Relaxed surfaces of TiSc4N5 (C2/m)

Miller indices refer to the conventional cell with roughly a = 10.4 Å, b = 3.1 Å, c = 7.7 Å, beta = 119.5°. A slab's termination, or an adsorbate's site, needn't be the most stable one. Unless it was free, the lattice is the bulk crystal's, which may come from another functional.

A (31-2) slab (25 N, 20 Sc and 5 Ti atoms), relaxed in r2SCAN:
50
Lattice="7.0082 0 0 -0.007 7.0126 0 0 0 23.8829" pbc="T T F"
N 2.011 0.681 7.523
Sc 1.386 2.778 7.541
N 3.504 3.51 7.486
N 0.661 4.993 7.525
Sc 2.764 5.618 7.531
N 4.995 6.351 7.53
Sc 4.242 1.403 7.551
N 6.33 2.033 7.597
Sc 5.61 4.237 7.559
Ti 6.996 0.016 7.726
N 6.996 0.036 9.669
Sc 2.119 0.706 9.737
N 4.26 1.42 9.704
N 1.344 2.793 9.697
Sc 3.509 3.502 9.719
N 5.62 4.15 9.74
Sc 0.696 4.89 9.742
N 2.805 5.609 9.692
Ti 6.288 2.15 9.763
Sc 4.895 6.291 9.761
N 2.106 0.694 11.941
Sc 4.22 1.391 11.943
N 6.297 2.138 11.886
Sc 1.398 2.801 11.936
N 3.563 3.514 11.939
Ti 5.607 4.2 11.941
N 0.642 4.886 11.944
Sc 2.807 5.599 11.947
Sc 6.994 7.01 11.94
N 4.917 6.262 11.997
Sc 2.093 0.682 14.146
Sc 6.319 2.11 14.122
Sc 3.51 3.511 14.141
N 5.594 4.25 14.143
Ti 4.925 6.25 14.12
N 4.225 1.352 14.214
N 1.401 2.791 14.191
Sc 0.697 4.899 14.164
N 2.862 5.607 14.186
N 6.953 6.98 14.179
Ti 4.225 1.371 16.157
Sc 5.603 4.163 16.324
Sc 2.819 5.623 16.342
N 4.884 6.367 16.286
Sc 6.972 6.997 16.332
N 2.202 0.707 16.359
N 6.219 2.049 16.353
Sc 1.441 2.783 16.352
N 3.544 3.407 16.358
N 0.702 4.891 16.397

A (101) slab (25 N, 20 Sc and 5 Ti atoms), relaxed in r2SCAN:
50
Lattice="3.1339 0 0 0 15.6993 0 0 0 23.8977" pbc="T T F"
Sc 1.567 1.565 7.543
N 0 3.148 7.511
N 0 15.664 7.505
Sc 1.567 4.72 7.556
N 0 6.32 7.591
Sc 1.567 7.876 7.573
N 0 9.523 7.553
N 0 12.432 7.557
Sc 1.567 14.108 7.553
Ti 1.567 10.99 7.732
Sc 0 0.016 9.742
Sc 0 3.149 9.729
N 1.567 4.786 9.697
Ti 0 6.279 9.727
N 1.567 7.783 9.705
N 1.567 10.984 9.673
N 1.567 14.126 9.714
N 1.567 1.583 9.757
Sc 0 9.378 9.765
Sc 0 12.59 9.779
Ti 1.567 1.574 11.949
N 0 3.067 11.939
Sc 1.567 4.685 11.917
N 0 6.268 11.872
Sc 1.567 7.835 11.925
N 0 9.424 11.949
N 0 0.081 11.958
Sc 1.567 11.012 11.972
N 0 12.579 12.025
Sc 1.567 14.163 11.98
N 1.567 1.565 14.141
Sc 0 6.257 14.119
Sc 0 9.469 14.132
Sc 0 -0.001 14.168
Sc 0 3.132 14.156
N 1.567 4.721 14.183
N 1.567 7.863 14.225
N 1.567 11.064 14.193
Ti 0 12.568 14.171
N 1.567 14.061 14.201
Ti 1.567 7.858 16.166
Sc 1.567 4.739 16.345
N 0 6.415 16.341
N 0 9.324 16.345
Sc 1.567 10.971 16.324
N 0 12.527 16.306
Sc 1.567 14.127 16.342
N 0 0 16.387
Sc 1.567 1.583 16.354
N 0 3.183 16.393
